Relaxed surfaces of Ba5In4Sn4Br2 (R-3m)

Miller indices refer to the conventional cell with roughly a = 5.0 Å, c = 73.5 Å. A slab's termination, or an adsorbate's site, needn't be the most stable one. Unless it was free, the lattice is the bulk crystal's, which may come from another functional.

A (0001) slab (5 Ba, 2 Br, 4 In and 4 Sn atoms), relaxed in r2SCAN+rVV10:
15
Lattice="4.9504 0 0 -2.4752 4.2871 0 0 0 38.1212" pbc="T T F"
Br 0 0 7.795
Ba 0 2.858 9.28
Sn 2.475 1.429 11.539
In 0 0 12.369
Ba 0 2.858 14.197
In 0 0 16.038
Sn 2.475 1.429 16.871
Ba 0 2.858 19.061
Sn 0 0 21.25
In 2.475 1.429 22.083
Ba 0 2.858 23.924
In 2.475 1.429 25.752
Sn 0 0 26.582
Ba 0 2.858 28.841
Br 2.475 1.429 30.327

A (1 0 -1 10) slab (15 Ba, 6 Br, 12 In and 12 Sn atoms), relaxed in r2SCAN+rVV10 with the first 18 atoms held:
45
Lattice="4.9504 0 0 0 28.413 0 0 0 27.4879" pbc="T T F"
In 2.475 18.808 11.605
Ba 0 15.476 11.891
In 2.475 12.143 12.177
Br 0 2.954 12.564
Ba 2.475 4.876 13.099
Sn 0 7.54 13.202
Ba 2.475 21.83 13.154
Sn 0 18.804 13.261
In 0 24.122 13.473
In 2.475 8.985 14.015
Sn 2.475 14.303 14.227
Ba 0 11.277 14.334
Sn 2.475 25.567 14.286
Ba 0 28.231 14.389
Br 2.475 1.74 14.924
In 0 20.964 15.311
Ba 2.475 17.632 15.597
In 0 14.299 15.882
In 0 15.836 8.166
Br 2.475 0.626 8.503
Ba 2.475 13.373 8.475
Sn 2.475 5.409 9.34
Ba 0 19.674 9.278
Ba 0 2.487 9.398
Sn 2.475 16.845 9.432
In 2.475 22.053 9.656
Ba 2.475 9.026 10.531
Sn 0 11.946 10.528
In 0 6.227 10.558
Sn 0 23.342 10.624
Ba 2.475 26.014 10.586
Br 0 27.984 11.17
Br 2.475 5.163 16.318
Ba 0 7.128 16.911
Sn 2.475 9.851 16.868
In 2.475 26.831 16.93
Sn 2.475 21.118 16.973
Ba 0 23.95 17.084
In 0 11.187 17.85
Ba 2.475 2.173 18.094
Sn 0 27.678 18.127
Sn 0 16.384 18.179
Ba 2.475 13.676 18.333
In 2.475 18.063 18.793
Br 0 4.054 18.953

A (11-20) slab (25 Ba, 10 Br, 20 In and 20 Sn atoms), relaxed in r2SCAN+rVV10:
75
Lattice="8.5743 0 0 2.8581 24.5577 0 0 0 25.7007" pbc="T T F"
Br 3.032 11.233 7.383
Br 8.401 13.325 7.383
Ba 8.464 4.934 7.78
In 3.041 6.752 7.752
Ba 8.674 9.951 7.781
Ba 2.758 14.607 7.781
In 8.391 17.806 7.752
Ba 2.969 19.624 7.78
Sn 5.83 2.335 7.931
In 3.026 3.086 7.852
Sn 5.883 7.489 7.899
Sn 5.549 17.069 7.899
In 8.407 21.472 7.852
Sn 5.602 22.223 7.931
Ba 0 0 7.96
Ba 4.292 9.927 10.125
Ba 7.14 14.63 10.125
Ba 4.287 0 10.329
Sn 1.499 2.346 10.335
Sn 1.53 7.573 10.275
Br 7.249 11.259 10.251
Br 4.184 13.299 10.251
Sn 9.902 16.984 10.275
Sn 9.934 22.211 10.335
In 7.194 2.662 10.38
In 7.221 7.238 10.357
In 4.211 17.32 10.357
In 4.238 21.896 10.38
Ba 4.449 4.979 10.487
Ba 6.983 19.579 10.487
Ba 0 0 12.85
Sn 5.748 2.298 12.85
In 2.863 2.921 12.85
Ba 8.586 4.976 12.85
In 2.864 7.018 12.85
Sn 5.775 7.612 12.85
Ba 8.629 9.938 12.85
Br 2.985 11.15 12.85
Br 8.447 13.407 12.85
Ba 2.803 14.62 12.85
Sn 5.657 16.945 12.85
In 8.568 17.54 12.85
Ba 2.847 19.582 12.85
In 8.57 21.637 12.85
Sn 5.685 22.26 12.85
Ba 4.449 4.979 15.214
Ba 6.983 19.579 15.214
In 7.194 2.662 15.321
In 7.221 7.238 15.344
In 4.211 17.32 15.344
In 4.238 21.896 15.321
Ba 4.287 0 15.372
Sn 1.499 2.346 15.366
Sn 1.53 7.573 15.426
Br 7.249 11.259 15.449
Br 4.184 13.299 15.449
Sn 9.902 16.984 15.426
Sn 9.934 22.211 15.366
Ba 4.292 9.927 15.576
Ba 7.14 14.63 15.576
Ba 0 0 17.74
Sn 5.83 2.335 17.77
In 3.026 3.086 17.848
Sn 5.883 7.489 17.801
Sn 5.549 17.069 17.801
In 8.407 21.472 17.848
Sn 5.602 22.223 17.77
Ba 8.464 4.934 17.921
In 3.041 6.752 17.948
Ba 8.674 9.951 17.919
Ba 2.758 14.607 17.919
In 8.391 17.806 17.948
Ba 2.969 19.624 17.921
Br 3.032 11.233 18.318
Br 8.401 13.325 18.318

A (0 1 -1 11) slab (15 Ba, 6 Br, 12 In and 12 Sn atoms), relaxed in r2SCAN+rVV10 with the first 17 atoms held:
45
Lattice="4.9504 0 0 2.4752 29.1579 0 0 0 27.857" pbc="T T F"
Ba 2.475 18.895 11.974
Ba 2.475 24.664 12.273
In 4.95 28.038 12.735
Ba 4.95 12.447 12.936
In 2.475 10.133 13.152
Sn 2.475 15.459 13.167
Ba 2.475 6.045 13.929
Sn 4.95 8.659 13.905
Br 4.95 19.297 13.927
Br 2.475 21.951 13.93
Sn 4.95 3.432 13.952
In 2.475 1.957 14.705
Sn 4.95 25.79 14.69
Ba 2.475 28.801 14.921
In 2.475 13.21 15.122
Ba 4.95 16.584 15.584
Ba 4.95 22.353 15.883
In 2.475 18.771 8.127
Ba 4.95 21.395 8.57
Ba 2.475 14.845 9.177
In 4.95 12.44 9.441
Sn 4.95 17.747 9.414
Br 4.95 24.362 10.062
Sn 2.475 5.715 10.242
Ba 4.95 8.411 10.29
Sn 2.475 11.093 10.353
Br 2.475 21.699 10.446
Ba 2.475 1.98 11.109
Sn 2.475 28.529 11.282
In 4.95 4.796 11.383
In 4.95 15.59 11.51
In 2.475 25.658 16.347
In 4.95 7.295 16.474
Sn 4.95 12.719 16.575
Ba 2.475 10.111 16.748
Br 4.95 19.549 17.411
Sn 2.475 0.997 17.504
Ba 4.95 3.68 17.567
Sn 2.475 6.376 17.615
Br 2.475 16.887 17.795
Sn 2.475 23.502 18.443
In 2.475 28.809 18.416
Ba 4.95 26.403 18.68
Ba 2.475 19.854 19.287
In 4.95 22.478 19.73

A (10-11) slab (15 Ba, 6 Br, 12 In and 12 Sn atoms), relaxed in r2SCAN+rVV10 with the first 31 atoms held:
45
Lattice="4.9504 0 0 -2.4752 24.5993 0 0 0 33.4839" pbc="T T F"
Ba 2.475 5.098 12.18
Ba 2.475 0.249 12.462
Ba 0 15.096 13.03
Br 0 11.474 13.24
In 0 6.999 13.501
In 0 3.351 13.713
Sn 2.475 22.747 14.016
Sn 2.475 17.426 14.325
Sn 2.475 7.92 14.879
Sn 2.475 2.6 15.188
In 0 21.995 15.491
In 0 18.348 15.703
Br 0 13.873 15.964
Ba 0 10.25 16.174
Ba 0 5.347 16.46
Ba 0 0.498 16.742
Ba 2.475 20.248 17.024
Ba 2.475 15.345 17.309
Br 2.475 11.723 17.52
In 2.475 7.248 17.781
In 2.475 3.6 17.993
Sn 0 22.996 18.296
Sn 0 17.675 18.605
Sn 0 8.169 19.158
Sn 0 2.849 19.468
In 2.475 22.244 19.771
In 2.475 18.597 19.983
Br 2.475 14.122 20.244
Ba 2.475 10.5 20.454
Ba 2.475 0.747 21.022
Ba 0 20.497 21.304
Ba 0 4.893 8.038
In 2.475 7.048 9.154
In 2.475 2.868 9.371
Sn 0 7.619 10.634
Sn 0 2.465 10.913
Br 2.475 13.69 11.432
Ba 2.475 10.083 11.836
Ba 0 15.513 21.648
Br 0 11.905 22.052
Sn 2.475 23.131 22.571
Sn 2.475 17.977 22.85
In 0 22.728 24.113
In 0 18.548 24.329
Ba 2.475 20.702 25.445

A (21-37) slab (35 Ba, 14 Br, 28 In and 28 Sn atoms), relaxed in r2SCAN+rVV10 with the first 39 atoms held:
105
Lattice="13.0974 0 0 -6.5487 24.8471 0 0 0 26.8873" pbc="T T F"
Br 4.678 12.995 11.405
Ba 7.484 14.452 11.727
Sn 1.871 7.102 11.766
In 0 21.283 11.768
Ba 2.807 24.354 11.842
In 12.162 2.578 11.916
Sn -2.807 16.759 11.918
Ba 4.678 9.409 11.957
Br 7.484 10.866 12.279
In 0 17.672 12.324
Sn 1.871 1.834 12.577
Ba 2.807 19.553 12.581
Ba 4.678 4.554 12.705
Sn 5.613 22.273 12.709
In 7.484 6.436 12.961
Br 0 13.241 13.007
Ba 2.807 14.699 13.329
Sn 10.291 7.348 13.367
In -4.678 21.529 13.37
Ba -1.871 24.6 13.444
In 7.484 2.824 13.517
Sn 5.613 17.006 13.52
Ba 0 9.655 13.559
Br 2.807 11.113 13.881
In -4.678 17.918 13.926
Sn 10.291 2.081 14.178
Ba -1.871 19.8 14.183
Ba 0 4.801 14.306
Sn 0.936 22.52 14.31
In 2.807 6.682 14.563
Br 8.42 13.488 14.608
Ba -1.871 14.945 14.93
Ba 0 0 15.045
Sn 5.613 7.595 14.969
In 3.742 21.776 14.971
In 2.807 3.071 15.119
Sn 0.936 17.252 15.121
Ba 8.42 9.902 15.16
Br -1.871 11.359 15.482
Br 0.792 12.544 7.824
Sn 6.521 19.808 7.817
Ba 5.834 3.832 8.081
In 8.646 6.013 8.05
Sn 6.479 16.857 8.421
In 8.532 1.435 8.642
Sn -1.749 6.76 8.594
Ba 3.541 13.935 8.642
In -3.796 20.366 8.583
Ba 1.019 9.117 8.777
Br 3.889 10.518 8.874
Ba -0.85 23.849 8.879
Ba -0.527 18.963 9.124
Ba 0.715 4.086 9.233
In -3.85 17.376 9.169
Sn 11.287 1.444 9.395
Br 9.159 12.745 9.491
Sn 1.783 21.711 9.487
In 3.673 6.124 9.631
In 4.477 20.733 9.853
Ba -1.027 14.034 10.088
In 3.621 1.998 10.195
Sn 6.555 6.748 10.181
Ba 9.31 9.275 10.246
Ba -5.725 24.003 10.217
Sn 1.744 16.454 10.312
Br -0.942 10.722 10.634
In 4.497 17.361 10.55
Sn 6.5 1.738 11.002
Ba 9.359 4.275 10.985
Sn -2.849 21.83 11.009
In -0.967 6.409 11.331
Ba 7.244 19.304 11.26
Ba 8.66 5.05 15.627
In 3.774 17.945 15.556
Sn 5.656 2.524 15.879
Ba 6.545 20.079 15.902
Sn -3.693 22.616 15.885
In -1.69 6.993 16.337
Br 3.749 13.632 16.254
Sn 1.062 7.9 16.575
Ba 6.594 15.079 16.641
Ba 8.532 0.351 16.67
Sn -3.748 17.606 16.706
In -0.815 22.356 16.692
Ba 3.834 10.32 16.799
In 11.427 3.621 17.034
In -0.866 18.23 17.256
Sn 1.023 2.643 17.4
Br 6.745 11.609 17.396
Sn 4.617 22.91 17.492
In 6.656 6.978 17.719
Ba 2.092 20.268 17.654
Ba 3.334 5.391 17.764
Ba 3.657 0.505 18.009
Br -1.082 13.836 18.014
Ba 1.787 15.237 18.111
Ba -0.735 10.419 18.245
In -5.725 22.919 18.246
In 6.603 3.988 18.305
Sn 4.555 17.594 18.293
Sn 9.425 7.497 18.466
In 7.258 18.341 18.837
Ba -3.028 20.522 18.807
Sn 9.383 4.545 19.071
Br 2.014 11.81 19.063

A (12-38) slab (35 Ba, 14 Br, 28 In and 28 Sn atoms), relaxed in r2SCAN+rVV10 with the first 37 atoms held:
105
Lattice="13.0974 0 0 3.7421 24.935 0 0 0 27.1155" pbc="T T F"
Sn 4.678 1.125 11.809
Ba 6.549 13.91 11.865
In 3.742 17.048 11.869
Ba 11.226 23.812 11.962
In 1.871 5.641 12.055
Ba 12.162 8.779 12.059
Sn 14.033 21.563 12.115
In 3.742 20.646 12.502
Sn 4.678 6.375 12.733
Br 12.162 12.352 12.688
Ba 6.549 18.747 12.716
Ba 7.484 3.661 12.804
Br 1.871 10.056 12.832
Sn 9.355 16.033 12.787
In 10.291 1.761 13.018
Sn 13.097 0.845 13.405
Ba 14.968 13.629 13.461
In 12.162 16.767 13.464
Ba 6.549 23.531 13.558
In 10.291 5.36 13.651
Ba 7.484 8.498 13.655
Sn 9.355 21.282 13.711
In 12.162 20.365 14.098
Sn 13.097 6.094 14.329
Br 7.484 12.071 14.283
Ba 14.968 18.466 14.312
Ba 2.807 3.38 14.399
Br 10.291 9.775 14.428
Sn 4.678 15.752 14.383
In 5.613 1.481 14.614
Sn 8.42 0.564 15.001
Ba 10.291 13.348 15.057
In 7.484 16.486 15.06
In 5.613 5.079 15.247
Ba 14.968 23.25 15.154
Ba 2.807 8.217 15.251
Sn 4.678 21.001 15.306
Br 13.103 13.915 7.538
Sn 10.3 18.609 7.977
Ba 8.559 4.472 8.144
In 11.467 2.482 8.159
Sn 1.036 1.569 8.655
Ba 2.68 14.934 8.702
In 13.13 18.054 8.684
Sn 10.221 21.543 8.661
In 11.334 6.595 8.756
Ba 7.488 24.238 8.868
Ba 8.767 9.543 9.142
Ba 3.531 4.205 9.346
Br 8.366 12.836 9.292
Ba 3.253 19.451 9.27
In 13.001 21.05 9.345
Br 11.604 10.689 9.469
Sn 14.066 6.777 9.557
Sn 5.539 16.715 9.607
In 6.471 2.171 9.71
In 8.258 17.514 9.985
Ba 11.251 14.048 10.078
Sn 9.34 1.537 10.223
In 6.437 6.203 10.329
Ba 15.852 24.102 10.395
Ba 3.595 8.948 10.471
Sn 5.554 21.834 10.537
Br 3.563 12.596 10.685
In 8.314 21.094 10.859
Sn 9.318 6.575 11.137
Ba 12.169 3.977 11.163
Br 6.444 10.295 11.176
Sn 13.974 16.549 11.156
In 1.848 1.856 11.386
Ba 11.027 19.001 11.383
Ba 11.426 3.125 15.732
In 7.508 20.271 15.73
Br 2.911 11.832 15.939
Sn 8.479 5.578 15.959
Sn 13.135 15.552 15.978
Ba 10.284 18.15 15.953
In 1.041 1.033 16.257
Br 5.793 9.531 16.431
Sn 3.802 0.293 16.578
Ba 5.76 13.179 16.645
Ba 10.342 22.96 16.721
In 2.919 15.924 16.786
Sn 13.113 20.59 16.893
Ba 11.202 8.079 17.038
In 1.098 4.613 17.13
In 15.981 19.956 17.406
Sn 3.816 5.412 17.508
Br 10.849 11.438 17.647
Sn 8.387 15.35 17.558
In 9.452 1.077 17.77
Ba 6.102 2.676 17.845
Br 14.087 9.29 17.823
Ba 5.824 17.922 17.77
Ba 13.685 12.584 17.973
Ba 5.609 22.824 18.248
In 9.323 4.073 18.432
Ba 6.676 7.193 18.413
In 11.118 15.532 18.359
Sn 12.232 0.584 18.455
Sn 8.319 20.558 18.46
Ba 13.894 17.655 18.972
In 10.985 19.645 18.957
Sn 12.153 3.518 19.139
Br 9.35 8.212 19.577

A (12-38) slab (35 Ba, 14 Br, 28 In and 28 Sn atoms), relaxed in r2SCAN+rVV10 with the first 39 atoms held:
105
Lattice="13.0974 0 0 3.7421 24.935 0 0 0 28.3803" pbc="T T F"
In 1.871 2.042 12.054
Sn 4.678 1.125 12.442
Ba 6.549 13.91 12.497
In 3.742 17.048 12.501
Ba 11.226 23.812 12.594
In 1.871 5.641 12.688
Ba 12.162 8.779 12.691
Sn 14.033 21.563 12.747
In 3.742 20.646 13.134
Br 12.162 12.352 13.32
Ba 6.549 18.747 13.348
Ba 7.484 3.661 13.436
Sn 4.678 6.375 13.365
Sn 9.355 16.033 13.419
Br 1.871 10.056 13.464
In 10.291 1.761 13.65
Sn 13.097 0.845 14.037
Ba 14.968 13.629 14.093
In 12.162 16.767 14.097
Ba 6.549 23.531 14.19
In 10.291 5.36 14.283
Ba 7.484 8.498 14.287
Sn 9.355 21.282 14.343
In 12.162 20.365 14.73
Br 7.484 12.071 14.916
Ba 14.968 18.466 14.944
Ba 2.807 3.38 15.032
Sn 13.097 6.094 14.961
Sn 4.678 15.752 15.015
Br 10.291 9.775 15.06
In 5.613 1.481 15.246
Sn 8.42 0.564 15.633
Ba 10.291 13.348 15.689
In 7.484 16.486 15.693
Ba 14.968 23.25 15.786
In 5.613 5.079 15.879
Ba 2.807 8.217 15.883
Sn 4.678 21.001 15.939
In 7.484 20.085 16.326
In 2.97 7.379 7.896
Ba 13.525 9.91 8.09
Br 13.106 13.284 8.243
Sn 5.734 6.995 8.538
Br 3.257 11.213 8.486
Ba 8.377 4.546 8.606
In 11.414 2.56 8.915
In 11.303 6.649 9.227
Sn 0.991 1.682 9.318
Ba 8.345 9.358 9.493
Ba 2.799 14.423 9.466
Ba 7.435 24.281 9.483
Sn 10.268 22.049 9.572
Br 8.339 12.9 9.845
In 13.106 21.78 9.897
Ba 3.647 4.219 9.957
Ba 2.935 19.351 10.051
Sn 14.09 6.957 10.167
Br 11.25 10.615 10.155
Sn 5.49 16.728 10.243
In 6.501 2.137 10.361
In 8.323 16.907 10.628
Sn 9.343 1.467 10.845
Ba 11.19 14.097 10.781
Ba 15.898 24.073 11.005
In 6.513 6.146 11.149
Ba 3.81 9.166 11.076
Sn 5.541 21.77 11.146
Ba 11.245 18.975 11.54
In 8.36 21.327 11.569
Sn 9.415 6.553 11.679
Ba 12.158 4.048 11.808
Br 3.749 12.574 11.795
Sn 14.02 16.453 11.777
Br 6.631 10.392 11.876
Ba 10.27 18.155 16.489
Sn 8.455 5.609 16.561
Sn 13.027 15.668 16.707
In 0.919 0.834 16.799
Ba 11.119 3.079 16.811
Br 5.603 9.486 16.818
Br 2.368 11.615 16.754
Ba 5.371 12.781 17.141
In 2.879 16.097 17.263
Ba 11.257 7.905 17.425
Ba 10.231 23.072 17.39
Sn 3.757 1.005 17.565
Sn 13.065 20.743 17.557
In 0.885 4.967 17.75
In 15.911 20.053 18.014
Br 11.396 11.189 18.236
Sn 8.501 15.189 18.177
Ba 6.891 2.827 18.302
Sn 3.716 4.105 18.271
Ba 5.639 18.097 18.355
In 9.381 0.119 18.488
Br 14.25 7.868 18.608
Sn 12.203 0.08 18.853
Ba 5.645 22.859 18.907
Ba 13.765 13.134 18.967
Sn 8.331 20.509 19.058
In 11.153 15.928 19.249
In 10.985 19.553 19.425
In 6.292 15.046 19.841
Ba 14.104 17.724 19.786
Sn 3.558 15.001 19.88
